Relaxed surfaces of Ba4Pd (Cmcm)

Miller indices refer to the conventional cell with roughly a = 4.3 Å, b = 49.3 Å, c = 4.7 Å. A slab's termination, or an adsorbate's site, needn't be the most stable one. Unless it was free, the lattice is the bulk crystal's, which may come from another functional.

A (010) slab with Ba8 beyond the crystal's formula (32 Ba and 6 Pd atoms, net moment 1.6 μB), relaxed in r2SCAN:
38
Lattice="4.6891 0 0 0 9.059 0 0 0 63.3957" pbc="T T F"
Ba 3.517 2.102 8.165
Ba 3.517 6.957 8.165
Pd 1.172 0 8.397
Ba 1.172 4.53 11.335
Ba 1.172 0 11.434
Ba 3.517 2.271 14.6
Ba 3.517 6.788 14.6
Ba 1.172 4.53 17.717
Ba 1.172 0 17.858
Ba 3.517 2.249 20.988
Ba 3.517 6.81 20.988
Ba 1.172 0 24.218
Ba 1.172 4.53 24.221
Ba 3.517 2.265 27.43
Ba 3.517 6.794 27.43
Ba 1.172 0 30.175
Ba 1.172 4.53 30.175
Pd 3.517 2.265 30.757
Pd 3.517 6.794 30.757
Pd 1.172 2.264 32.639
Pd 1.172 6.795 32.639
Ba 3.517 0 33.221
Ba 3.517 4.53 33.221
Ba 1.172 2.265 35.965
Ba 1.172 6.794 35.965
Ba 3.517 0 39.174
Ba 3.517 4.53 39.178
Ba 1.172 2.28 42.408
Ba 1.172 6.779 42.408
Ba 3.517 4.53 45.538
Ba 3.517 0 45.679
Ba 1.172 2.258 48.795
Ba 1.172 6.801 48.795
Ba 3.517 4.53 51.962
Ba 3.517 0 52.061
Pd 3.517 4.53 54.999
Ba 1.172 2.427 55.231
Ba 1.172 6.632 55.231

A (010) slab with Pd beyond the crystal's formula (12 Ba and 4 Pd atoms, net moment 0.4 μB), relaxed in r2SCAN:
16
Lattice="4.5295 0 0 0 4.6891 0 0 0 49.0779" pbc="T T F"
Ba 0 3.517 7.919
Ba 2.265 1.172 10.661
Pd 0 3.517 11.173
Pd 0 1.172 13.115
Ba 2.265 3.517 13.672
Ba 0 1.172 16.436
Ba 2.265 3.517 19.645
Ba 0 1.172 22.874
Ba 2.265 3.517 26.204
Ba 0 1.172 29.432
Ba 2.265 3.517 32.642
Ba 0 1.172 35.406
Pd 2.265 3.517 35.963
Pd 2.265 1.172 37.905
Ba 0 3.517 38.417
Ba 2.265 1.172 41.159

A (010) slab (8 Ba and 2 Pd atoms, net moment 0.1 μB), relaxed in r2SCAN:
10
Lattice="4.5295 0 0 0 4.6891 0 0 0 37.2494" pbc="T T F"
Ba 0 3.517 8.185
Ba 2.265 1.172 11.214
Ba 0 3.517 14.337
Ba 2.265 1.172 17.101
Pd 0 3.517 17.684
Pd 0 1.172 19.566
Ba 2.265 3.517 20.148
Ba 0 1.172 22.912
Ba 2.265 3.517 26.035
Ba 0 1.172 29.065

A (010) slab with Ba2Pd beyond the crystal's formula (14 Ba and 4 Pd atoms, net moment 1.1 μB), relaxed in r2SCAN:
18
Lattice="4.5295 0 0 0 4.6891 0 0 0 55.4958" pbc="T T F"
Ba 0 1.172 7.982
Ba 2.265 3.517 11.106
Ba 0 1.172 13.84
Pd 2.265 3.517 14.443
Pd 2.265 1.172 16.309
Ba 0 3.517 16.893
Ba 2.265 1.172 19.647
Ba 0 3.517 22.852
Ba 2.265 1.172 26.093
Ba 0 3.517 29.403
Ba 2.265 1.172 32.644
Ba 0 3.517 35.849
Ba 2.265 1.172 38.602
Pd 0 3.517 39.187
Pd 0 1.172 41.052
Ba 2.265 3.517 41.656
Ba 0 1.172 44.39
Ba 2.265 3.517 47.514
